Relaxed structures from a DFT study of these cases:
- an O vacancy with added 2 F near the interface of amorphous Al2O3 on amorphous InGaZnO4
- an O vacancy near the interface of amorphous Al2O3 on amorphous InGaZnO4

They can include metastable forms and reference structures, such as a clean host or a free molecule. Learned potentials proposed many of the starting structures, and made any amorphous part.

A periodic cell (Al52F2Ga20In20O157Zn20), relaxed in r2SCAN:
271
Lattice="11 0 0 0 11 0 0 0 25.6374" pbc="T T T"
O 7.567 9.445 0.28
O 0.271 9.882 0.25
Ga 8.231 3.71 0.404
In 2.535 3.901 0.469
O 5.617 7.122 0.53
Zn 6.923 0.23 0.682
Zn 3.541 0.515 0.676
Ga 5.658 5.259 1.083
In 3.523 7.463 1.114
O 1.357 7.678 1.113
In 9.421 9.07 1.092
O 5.944 3.216 1.189
O 8.882 5.313 1.154
In 10.89 6.098 1.16
O 3.802 5.341 1.311
O 3.103 2.172 1.65
O 3.339 9.765 1.579
O 9.082 2.619 1.655
Zn 10.983 2.849 1.678
O 0.415 0.924 1.764
Zn 1.462 9.613 1.846
O 0.9 4.454 2.188
O 5.81 0.269 2.345
O 8.81 10.563 2.507
Ga 5.808 2.096 2.587
O 9.658 7.511 2.552
O 6.359 5.559 2.864
Zn 8.426 5.798 3.017
Ga 10.384 0.269 3.128
O 4.304 7.673 3.087
Ga 2.848 2 3.443
O 0.419 9.693 3.513
In 4.282 9.857 3.475
Zn 8.859 2.841 3.555
O 1.088 6.702 3.716
O 7.163 2.05 3.845
O 4.601 2.662 3.897
Zn 4.996 4.669 3.998
Ga 1.343 4.854 3.972
Ga 10.757 7.945 3.985
O 2.911 0.329 4.147
In 7.393 10.895 4.166
O 9.351 4.521 4.289
Zn 2.901 7.092 4.313
In 6.031 7.301 4.317
O 1.629 2.983 4.359
O 6.037 9.363 4.445
O 10.114 1.435 4.523
O 3.21 5.159 4.573
O 7.93 6.86 5.01
O 2.984 8.815 5.14
Zn 1.621 10.163 5.054
Ga 5.71 2.394 5.522
O 6.181 4.201 5.544
O 8.773 10.05 5.528
Zn 0.118 2.936 5.669
O 10.653 8.09 5.782
O 0.847 4.89 5.899
O 6.574 0.861 5.961
In 8.286 4.957 6
O 5.042 6.801 6.132
In 2.785 4.026 6.39
In 9.777 0.529 6.546
O 4.129 2.31 6.591
In 8.675 8.217 6.622
O 0.834 10.724 6.739
Zn 0.289 6.51 6.758
O 9.701 2.629 7.038
In 3.881 8.28 6.962
Zn 2.731 0.91 7.115
O 1.48 2.508 7.183
O 4.137 10.379 7.331
Zn 5.643 5.374 7.384
O 9.403 6.277 7.409
O 1.742 7.663 7.621
In 6.349 10.805 7.697
O 7.416 4.423 7.823
O 7.019 8.784 7.798
Ga 0.805 9.273 7.914
O 3.987 4.495 8.034
O 8.424 0.401 8.19
In 8.071 2.547 8.538
Ga 4.392 2.703 8.566
O 10.105 9.024 8.625
O 6.057 1.875 8.653
In 0.233 3.051 8.804
O 3.317 1.157 9.116
Zn 8.523 5.513 9.056
O 4.19 8.307 9.068
Ga 3.863 10.2 9.244
O 5.925 6.102 9.268
O 1.941 9.75 9.359
O 10.931 1.099 9.498
Zn 2.243 7.578 9.59
O 9.433 3.809 9.662
In 6.306 8.135 9.671
O 5.69 10.381 9.822
O 1.671 3.92 10.006
Zn 1.632 0.52 10.094
In 9.342 10.955 10.067
O 8.309 7.072 10.242
Ga 9.977 7.912 10.159
Ga 4.69 5.28 10.337
O 4.515 3.417 10.392
O 0.474 6.923 10.386
Zn 6.084 1.267 10.56
O 8.034 1.535 10.599
O 3.197 6.391 10.765
Ga 2.851 3.029 11.195
O 9.745 9.371 11.331
In 1.167 5.33 11.615
O 2.161 1.412 11.67
In 9.184 2.861 11.736
O 3.401 9.348 11.793
O 5.436 5.919 12.014
Zn 7.533 6.299 11.993
Ga 4.232 7.5 11.961
O 5.912 8.471 11.958
O 5.186 1.216 12.23
O 10.98 3.63 12.273
O 8.132 4.553 12.394
Zn 5.006 10.317 12.385
O 2.799 4.24 12.558
O 10.093 1.028 12.714
Ga 0.913 1.271 12.996
O 8.321 7.767 13.24
Ga 9.801 8.981 13.155
Ga 2.293 9.102 13.287
Zn 4.33 4.904 13.426
O 0.543 8.291 13.418
O 3.254 7.348 13.486
O 0.477 5.64 13.625
Ga 5.913 2.042 13.663
O 7.767 2.178 13.719
Ga 6.702 8.446 13.772
O 1.568 10.761 13.837
O 5.866 3.85 13.999
Al 7.748 4.055 14.042
O 6.258 10.2 14.049
Al 0.072 3.985 14.072
O 0.96 2.463 14.344
Al 0.615 7 14.653
O 9.52 9.964 14.665
In 9.308 1.093 14.77
O 9.428 3.732 14.826
O 7.489 5.583 15.015
O 3.145 9.247 15.071
O 5.728 7.603 15.198
O 5.306 1.457 15.349
O 4.122 5.704 15.339
Al 3.635 7.511 15.311
Al 1.983 10.478 15.564
O 1.969 6.777 15.709
O 10.226 7.278 15.689
Al 6.181 10.942 15.653
O 3.072 3.42 15.824
Al 5.833 5.691 15.781
O 0.66 4.271 16.004
Al 8.64 6.529 16.038
Al 1.424 2.525 16.079
Al 2.435 5.062 16.088
O 7.814 0.348 16.204
Al 9.852 9.026 16.189
O 2.287 1.009 16.294
O 8.161 8.275 16.319
O 0.556 9.687 16.313
Al 4.603 2.776 16.386
O 10.561 1.873 16.51
Al 9.847 3.578 16.646
O 5.763 4.105 16.73
O 5.523 9.752 16.764
Al 6.5 8.222 16.894
O 8.097 2.823 17.237
O 8.961 5.151 17.153
O 6.659 6.388 17.322
O 3.937 7.658 17.305
Al 7.29 4.337 17.578
O 2.788 10.207 17.727
Al 7.891 1.168 17.766
Al 4.211 9.3 17.848
O 4.338 1.972 17.916
O 2.466 5.22 17.861
Al 1.065 9.63 18.01
Al 2.685 1.088 18.13
O 1.57 2.595 18.057
O 10.13 9.153 18.331
Al 2.736 6.862 18.394
O 10.369 3.562 18.476
O 1.372 7.986 18.537
O 6.484 0.515 18.627
Al 10.895 1.799 18.597
O 9.312 0.84 18.749
O 6.695 8.493 18.68
O 0.856 0.197 18.815
Al 1.197 4.294 18.765
Al 9.458 5.074 19.125
O 0.169 5.793 19.057
Al 7.195 6.788 19.099
Al 10.66 7.52 19.124
O 8.945 6.869 19.153
O 7.48 4.774 19.278
Al 5.159 1.54 19.461
O 4.54 9.336 19.645
Al 9.481 10.304 19.598
Al 6.369 9.966 19.764
O 3.365 0.93 19.864
O 3.483 6.659 19.976
O 0.45 1.927 20.404
O 6.109 2.779 20.42
O 6.025 6.418 20.374
O 1.901 4.195 20.452
O 7.995 10.097 20.456
Al 0.956 0.225 20.697
Al 4.832 7.731 20.714
Al 6.215 4.616 20.773
O 2.092 9.795 20.848
O 5.569 0.357 20.87
O 9.725 4.792 20.86
O 10.858 7.811 20.862
Al 3.783 10.532 20.91
O 10.412 10.428 21.053
Al 2.927 5.451 21.254
Al 1.23 2.965 21.547
Al 10.82 6.106 21.496
O 6.156 8.784 21.493
O 4.544 4.572 21.565
Al 1.546 8.253 21.687
Al 6.604 1.697 21.843
O 1.543 6.444 21.844
O 3.586 8.086 22.019
Al 7.575 9.624 22.104
O 8.306 2.321 22.299
O 7.31 4.819 22.283
Al 9.077 4.106 22.367
O 0.977 0.453 22.526
O 2.671 2.376 22.496
O 0.034 3.611 22.659
O 3.856 10.845 22.756
Al 4.026 3.472 22.948
Al 10.574 10.276 22.855
O 6.975 0.1 22.986
O 9.804 6.032 22.982
O 9.031 9.117 23
O 5.554 2.413 23.117
F 2.788 4.811 23.073
Al 2.462 0.806 23.297
O 0.721 8.864 23.266
F 5.125 6.469 23.545
Al 4.108 8.015 23.639
Al 6.748 5.679 23.685
Al 9.284 7.5 23.742
Al 5.355 10.825 23.714
Al 8.725 1.751 23.932
O 10.004 0.538 24.226
O 7.568 7.166 24.173
O 5.38 9.097 24.244
O 9.25 3.562 24.364
Al 0.053 3.859 24.369
O 4.067 3.38 24.763
O 2.813 7.978 24.76
O 2.143 0.47 24.961
Al 5.693 2.594 24.998
Al 1.01 8.364 25.001
O 6.635 4.61 25.079
O 5.189 0.756 25.223
O 7.475 1.904 25.202
O 0.92 5.115 25.21
O 10.229 7.649 25.235
Al 6.572 8.212 25.228
O 0.623 2.544 25.397
Al 0.449 0.71 25.522

A periodic cell (Al52F2Ga20In20O157Zn20), relaxed in r2SCAN:
271
Lattice="11 0 0 0 11 0 0 0 25.6374" pbc="T T T"
O 7.564 9.455 0.248
O 0.244 9.906 0.277
Ga 8.279 3.748 0.375
In 2.565 3.952 0.448
O 5.641 7.193 0.487
Zn 6.908 0.207 0.719
Zn 3.514 0.558 0.699
In 3.58 7.557 1.012
Ga 5.677 5.336 1.057
O 8.918 5.347 1.131
In 10.925 6.125 1.143
O 1.403 7.679 1.059
In 9.387 9.07 1.087
O 5.919 3.262 1.23
O 3.82 5.418 1.238
O 3.084 2.226 1.647
O 9.098 2.656 1.643
O 3.331 9.829 1.614
Zn 0.007 2.88 1.675
O 0.408 0.954 1.77
Zn 1.462 9.6 1.848
O 0.925 4.484 2.175
O 5.829 0.287 2.397
O 9.663 7.531 2.547
O 8.794 10.582 2.5
Ga 5.828 2.12 2.607
O 6.369 5.606 2.843
Zn 8.44 5.822 2.994
O 4.322 7.714 3.041
Ga 10.373 0.284 3.118
Ga 2.85 2.032 3.445
Zn 8.877 2.867 3.544
O 0.413 9.71 3.507
In 4.279 9.887 3.499
O 1.08 6.728 3.692
O 7.181 2.085 3.86
O 4.605 2.686 3.901
Zn 5.008 4.696 3.979
Ga 1.347 4.883 3.964
Ga 10.749 7.966 3.988
O 2.911 0.369 4.174
Zn 2.908 7.12 4.233
In 7.387 10.916 4.171
O 9.358 4.552 4.278
In 6.03 7.331 4.304
O 1.627 3.014 4.355
O 10.117 1.452 4.515
O 3.218 5.187 4.549
O 6.026 9.388 4.488
O 7.929 6.888 5.004
Zn 1.615 10.183 5.048
O 2.973 8.825 5.117
Ga 5.718 2.425 5.524
O 6.183 4.233 5.532
O 8.775 10.064 5.517
Zn 0.126 2.958 5.668
O 10.651 8.109 5.784
O 0.858 4.918 5.893
O 6.581 0.891 5.966
In 8.285 4.983 5.986
O 5.05 6.818 6.124
In 2.794 4.056 6.382
In 9.78 0.547 6.53
O 4.138 2.337 6.591
In 8.669 8.233 6.614
O 0.832 10.739 6.738
Zn 0.288 6.529 6.758
In 3.871 8.288 6.94
O 9.714 2.642 7.035
Zn 2.738 0.932 7.096
O 1.491 2.532 7.176
O 4.135 10.39 7.311
Zn 5.647 5.394 7.378
O 9.401 6.294 7.405
O 1.739 7.68 7.619
In 6.349 10.816 7.689
O 7.42 4.43 7.809
O 7.03 8.802 7.806
Ga 0.805 9.29 7.916
O 3.993 4.515 8.035
O 8.427 0.414 8.175
In 8.075 2.554 8.532
Ga 4.393 2.716 8.564
O 10.109 9.043 8.64
O 6.06 1.885 8.656
In 0.235 3.056 8.8
Zn 8.523 5.519 9.048
O 4.189 8.316 9.047
O 3.316 1.167 9.104
Ga 3.862 10.21 9.222
O 5.933 6.108 9.267
O 1.946 9.762 9.358
O 10.933 1.109 9.508
Zn 2.251 7.587 9.586
O 9.433 3.814 9.659
In 6.302 8.142 9.668
O 5.683 10.387 9.815
O 1.671 3.922 10.007
In 9.347 10.942 10.041
Zn 1.637 0.531 10.093
O 8.314 7.071 10.244
Ga 9.98 7.913 10.167
Ga 4.692 5.284 10.331
O 4.513 3.422 10.39
O 0.481 6.928 10.388
Zn 6.091 1.268 10.559
O 8.043 1.523 10.594
O 3.204 6.397 10.759
Ga 2.851 3.031 11.197
O 9.747 9.374 11.337
In 1.165 5.329 11.616
O 2.166 1.412 11.676
In 9.191 2.848 11.732
O 3.397 9.337 11.802
O 5.44 5.915 12.013
Zn 7.54 6.286 11.989
Ga 4.234 7.496 11.963
O 5.912 8.47 11.952
O 5.19 1.212 12.228
O 10.983 3.622 12.272
O 8.134 4.538 12.396
Zn 5.003 10.313 12.379
O 2.799 4.244 12.557
O 10.096 1.027 12.736
Ga 0.917 1.264 13.004
O 8.32 7.759 13.241
Ga 9.8 8.976 13.158
Ga 2.293 9.089 13.293
Zn 4.333 4.903 13.425
O 0.542 8.281 13.426
O 3.258 7.335 13.49
O 0.473 5.63 13.627
Ga 5.907 2.035 13.668
O 7.761 2.166 13.731
Ga 6.699 8.433 13.769
O 1.569 10.75 13.843
O 5.864 3.843 14.001
Al 7.749 4.041 14.043
O 6.251 10.187 14.047
Al 0.073 3.974 14.071
O 0.975 2.464 14.345
Al 0.616 6.986 14.658
O 9.521 9.951 14.676
In 9.297 1.079 14.781
O 9.432 3.719 14.83
O 7.491 5.569 15.017
O 3.146 9.231 15.08
O 5.73 7.589 15.201
O 4.124 5.69 15.346
Al 3.635 7.494 15.316
O 5.297 1.442 15.352
Al 1.982 10.461 15.569
O 1.97 6.763 15.712
O 10.227 7.258 15.694
Al 6.169 10.924 15.65
O 3.074 3.409 15.838
Al 5.835 5.674 15.784
O 0.663 4.261 16.02
Al 8.641 6.511 16.043
Al 1.428 2.515 16.081
Al 2.441 5.055 16.104
O 7.797 0.331 16.215
Al 9.856 9.004 16.193
O 2.286 0.994 16.296
O 8.166 8.257 16.325
O 0.562 9.66 16.322
Al 4.603 2.761 16.395
O 10.562 1.859 16.512
Al 9.848 3.565 16.649
O 5.763 4.088 16.735
O 5.525 9.733 16.77
Al 6.506 8.204 16.9
O 8.089 2.799 17.247
O 8.957 5.13 17.156
O 6.659 6.369 17.328
O 3.941 7.632 17.322
Al 7.29 4.317 17.584
O 2.792 10.191 17.734
Al 7.87 1.145 17.779
Al 4.213 9.277 17.849
O 4.339 1.952 17.925
O 2.486 5.209 17.879
Al 1.072 9.606 18.019
Al 2.68 1.07 18.126
O 1.57 2.58 18.058
O 10.139 9.125 18.337
Al 2.763 6.842 18.441
O 10.362 3.54 18.48
Al 10.886 1.78 18.583
O 1.394 7.97 18.574
O 6.473 0.486 18.666
O 9.305 0.813 18.741
O 6.706 8.473 18.684
O 0.852 0.184 18.806
Al 1.198 4.279 18.757
O 0.169 5.772 19.022
Al 9.462 5.057 19.129
Al 7.193 6.767 19.108
Al 10.664 7.491 19.127
O 8.944 6.849 19.158
O 7.48 4.753 19.285
Al 5.146 1.507 19.475
O 4.539 9.299 19.642
Al 9.467 10.277 19.588
Al 6.359 9.915 19.788
O 3.364 0.903 19.863
O 3.498 6.631 20.038
O 0.439 1.915 20.397
O 6.137 2.737 20.413
O 1.901 4.178 20.445
O 6.034 6.393 20.396
O 7.987 10.094 20.461
Al 0.927 0.218 20.687
Al 6.231 4.592 20.782
Al 4.843 7.69 20.806
O 2.06 9.799 20.837
O 5.527 0.314 20.923
O 9.737 4.792 20.867
O 10.864 7.773 20.866
Al 3.757 10.472 20.863
O 10.397 10.405 21.042
Al 2.934 5.403 21.288
Al 1.234 2.946 21.534
Al 10.838 6.079 21.53
O 6.17 8.78 21.485
O 4.553 4.471 21.553
Al 1.533 8.231 21.668
Al 6.677 1.669 21.786
O 1.563 6.428 21.87
O 3.56 8.19 22.014
Al 7.583 9.614 22.116
O 8.328 2.341 22.277
O 7.312 4.776 22.293
Al 9.079 4.11 22.377
O 0.944 0.444 22.52
O 2.691 2.297 22.459
O 0.063 3.611 22.65
Al 10.549 10.265 22.847
Al 4.032 3.397 22.928
O 3.806 10.711 22.875
O 7.114 0.159 22.961
F 2.748 4.697 23.032
O 9.815 6.011 23.005
O 9.039 9.1 22.996
O 5.491 2.131 23.113
O 0.714 8.872 23.245
Al 2.405 0.79 23.314
F 5.183 6.389 23.424
Al 3.893 8.899 23.539
Al 5.453 0.175 23.684
Al 6.716 5.693 23.662
Al 9.284 7.485 23.751
Al 8.696 1.72 23.911
O 7.571 7.177 24.147
O 9.993 0.533 24.226
O 5.462 9.344 24.198
O 9.264 3.557 24.342
Al 0.064 3.864 24.358
O 4.114 3.393 24.727
O 2.822 8.365 24.771
O 2.118 0.479 24.976
Al 0.998 8.441 25.001
Al 5.718 2.651 25.103
O 6.658 4.604 25.082
Al 6.538 8.273 25.114
O 7.473 1.929 25.203
O 0.943 5.123 25.189
O 10.24 7.672 25.232
O 5.195 0.837 25.324
O 0.623 2.553 25.389
Al 0.419 0.729 25.539

A periodic cell (Al52F2Ga20In20O157Zn20), relaxed in r2SCAN:
271
Lattice="11 0 0 0 11 0 0 0 25.6374" pbc="T T T"
O 0.265 9.881 0.235
Ga 8.375 3.752 0.324
O 7.588 9.415 0.282
O 5.586 7.092 0.379
In 2.578 3.809 0.537
Zn 3.534 0.493 0.656
Zn 7.029 0.21 0.752
In 3.566 7.454 1.046
O 5.766 3.162 1.148
Ga 5.709 5.242 1.08
O 1.418 7.704 1.079
In 9.441 9.03 1.065
O 9.123 5.266 1.176
In 0.04 6.101 1.178
O 3.845 5.315 1.267
O 9.071 2.609 1.618
O 3.352 9.757 1.59
O 0.39 0.922 1.739
O 3.071 2.082 1.717
Zn 10.973 2.849 1.652
Zn 1.474 9.643 1.823
O 0.988 4.385 2.186
O 5.844 0.235 2.395
O 8.786 10.57 2.459
Ga 5.782 2.073 2.574
O 9.663 7.522 2.551
O 6.421 5.548 2.833
Zn 8.502 5.79 2.979
O 4.359 7.649 3.039
Ga 10.361 0.263 3.099
Ga 2.857 1.962 3.506
Zn 8.855 2.849 3.521
O 0.417 9.696 3.487
In 4.293 9.836 3.478
O 1.081 6.673 3.633
O 7.158 2.068 3.814
O 4.607 2.659 3.907
Zn 5.026 4.666 3.972
Ga 1.371 4.83 3.969
Ga 10.771 7.941 3.968
In 7.381 10.892 4.148
O 2.944 0.302 4.225
Zn 2.914 7.071 4.223
O 9.382 4.506 4.287
In 6.057 7.293 4.318
O 1.658 2.97 4.415
O 10.11 1.437 4.491
O 3.234 5.155 4.545
O 6.031 9.353 4.492
O 7.955 6.859 5.006
Zn 1.612 10.122 5.045
O 2.972 8.764 5.101
Ga 5.729 2.402 5.509
O 6.199 4.209 5.526
O 8.786 10.041 5.49
Zn 0.112 2.954 5.67
O 10.68 8.087 5.761
O 0.872 4.907 5.885
O 6.611 0.878 5.952
In 8.297 4.957 5.985
O 5.064 6.794 6.13
In 2.798 4.021 6.377
In 9.776 0.534 6.504
O 4.148 2.307 6.587
In 8.693 8.219 6.607
O 0.836 10.726 6.722
Zn 0.305 6.514 6.756
In 3.879 8.267 6.932
O 9.705 2.626 7.023
Zn 2.734 0.912 7.085
O 1.488 2.514 7.187
O 4.136 10.372 7.299
Zn 5.651 5.374 7.387
O 9.421 6.277 7.4
O 1.75 7.671 7.611
In 6.354 10.801 7.672
O 7.423 4.426 7.811
O 7.04 8.788 7.791
Ga 0.814 9.282 7.901
O 3.994 4.493 8.023
O 8.433 0.402 8.159
In 8.075 2.544 8.52
O 6.066 1.868 8.644
Ga 4.399 2.701 8.555
O 10.108 9.017 8.591
In 0.244 3.037 8.808
Zn 8.538 5.504 9.042
O 4.191 8.31 9.046
O 3.322 1.151 9.109
Ga 3.868 10.205 9.21
O 5.92 6.099 9.274
O 1.946 9.749 9.35
O 10.948 1.089 9.508
O 9.438 3.797 9.648
Zn 2.249 7.588 9.579
In 6.301 8.135 9.653
O 5.692 10.38 9.799
O 1.69 3.893 10.01
In 9.345 10.944 10.023
Zn 1.645 0.508 10.113
Ga 9.981 7.894 10.117
O 8.311 7.064 10.223
Ga 4.688 5.279 10.348
O 4.531 3.413 10.38
O 0.479 6.913 10.365
Zn 6.093 1.259 10.551
O 8.045 1.519 10.588
O 3.195 6.404 10.765
Ga 2.877 3.003 11.195
O 9.757 9.362 11.284
In 1.199 5.323 11.596
O 2.17 1.397 11.695
In 9.178 2.858 11.73
O 3.382 9.374 11.811
O 5.43 5.933 12.019
Zn 7.519 6.291 11.971
Ga 4.218 7.516 11.966
O 5.892 8.489 11.952
O 5.205 1.226 12.231
O 10.949 3.682 12.258
O 8.107 4.544 12.384
Zn 4.996 10.332 12.385
O 2.835 4.234 12.534
O 10.105 1.061 12.732
Ga 0.924 1.273 13.031
Ga 9.794 8.948 13.089
O 8.299 7.762 13.205
Ga 2.285 9.138 13.31
Zn 4.345 4.902 13.432
O 0.543 8.291 13.4
O 3.253 7.376 13.498
O 0.591 5.624 13.633
Ga 5.92 2.044 13.678
O 7.778 2.191 13.748
Ga 6.688 8.45 13.759
O 1.518 10.763 13.906
O 5.866 3.847 14.008
Al 7.74 4.074 14.045
Al 0.057 4.008 14.05
O 6.252 10.208 14.051
O 0.98 2.521 14.33
Al 0.649 7 14.634
O 9.481 9.95 14.578
In 9.305 1.082 14.772
O 9.428 3.821 14.827
O 7.458 5.602 15.018
O 3.116 9.26 15.095
O 5.734 7.63 15.211
O 4.124 5.72 15.332
Al 3.646 7.535 15.314
O 5.313 1.466 15.371
O 10.202 7.255 15.591
Al 1.942 10.458 15.65
O 1.974 6.803 15.735
Al 6.185 10.948 15.656
O 3.07 3.423 15.825
Al 5.824 5.711 15.817
Al 8.639 6.508 16.033
Al 9.827 8.994 16.043
Al 1.403 2.541 16.076
O 0.663 4.288 16.075
Al 2.45 5.073 16.072
O 7.825 0.324 16.216
O 2.245 1.02 16.307
Al 4.59 2.776 16.413
O 8.186 8.264 16.355
O 0.458 9.687 16.376
O 10.523 1.893 16.456
Al 9.806 3.591 16.652
O 5.737 4.121 16.767
O 5.529 9.775 16.782
Al 6.508 8.241 16.925
O 8.061 2.822 17.226
O 8.911 5.161 17.177
O 3.959 7.694 17.278
O 6.638 6.413 17.355
Al 7.271 4.335 17.619
O 2.717 10.186 17.695
Al 7.887 1.168 17.771
O 2.516 5.241 17.844
Al 4.186 9.343 17.832
O 4.286 1.96 17.938
Al 2.622 1.079 18.149
O 1.529 2.61 18.051
Al 0.977 9.611 18.095
Al 2.73 6.907 18.316
O 10.302 3.538 18.483
O 6.472 0.559 18.649
Al 10.877 1.823 18.64
Al 1.135 4.339 18.611
O 1.367 7.969 18.562
O 10.19 9.125 18.582
O 6.726 8.521 18.707
O 0.858 0.244 18.829
O 9.314 0.847 18.755
O 0.095 5.775 18.861
Al 7.196 6.807 19.134
Al 9.444 5.066 19.212
O 7.455 4.762 19.326
O 8.929 6.856 19.32
Al 10.678 7.459 19.266
Al 5.102 1.536 19.489
O 4.543 9.387 19.612
Al 9.489 10.344 19.662
Al 6.375 10.002 19.789
O 3.322 0.905 19.898
O 3.469 6.776 19.926
O 1.841 4.293 20.318
O 5.956 6.422 20.349
O 0.439 1.965 20.442
O 6 2.822 20.459
O 7.996 10.193 20.492
Al 0.972 0.261 20.729
Al 4.853 7.806 20.692
Al 6.133 4.649 20.789
O 2.017 9.79 20.813
O 5.562 0.381 20.897
O 9.758 4.724 20.941
Al 2.954 5.487 21.014
O 0.081 7.485 20.998
Al 3.723 10.473 20.959
O 10.433 10.44 21.107
O 6.192 8.836 21.435
Al 1.318 3.037 21.464
O 4.37 4.576 21.574
Al 1.628 8.203 21.727
Al 6.608 1.698 21.808
Al 0.063 5.784 21.809
O 3.595 8.363 21.93
O 1.849 6.324 22.125
Al 7.612 9.63 22.116
O 8.261 2.384 22.256
O 7.149 4.868 22.339
Al 8.858 4.234 22.406
O 1.043 0.528 22.543
O 2.727 2.532 22.457
O 0.459 4.01 22.637
O 3.862 10.948 22.793
Al 10.628 10.279 22.879
O 7.058 0.138 22.992
Al 4.173 3.443 23.022
O 9.059 9.069 22.99
O 9.773 5.931 23.082
O 5.601 2.334 23.173
F 5.248 6.912 23.158
O 0.779 8.886 23.255
Al 2.504 0.969 23.352
Al 4.118 8.224 23.562
Al 5.404 10.922 23.701
Al 6.5 5.687 23.786
Al 9.247 7.446 23.756
Al 8.677 1.706 23.864
F 4.881 4.865 23.963
O 9.995 0.526 24.184
O 9.336 3.527 24.218
O 7.537 7.145 24.161
O 5.423 9.21 24.221
Al 0.128 3.912 24.333
O 2.854 8.042 24.71
O 3.844 2.898 24.765
O 2.122 0.459 24.969
Al 1.039 8.388 24.977
Al 5.642 2.438 25.084
O 7.496 1.918 25.197
O 1.053 5.102 25.222
O 10.274 7.633 25.204
Al 6.573 8.24 25.167
O 5.262 0.662 25.308
O 6.888 4.712 25.267
O 0.589 2.543 25.353
Al 0.43 0.715 25.503
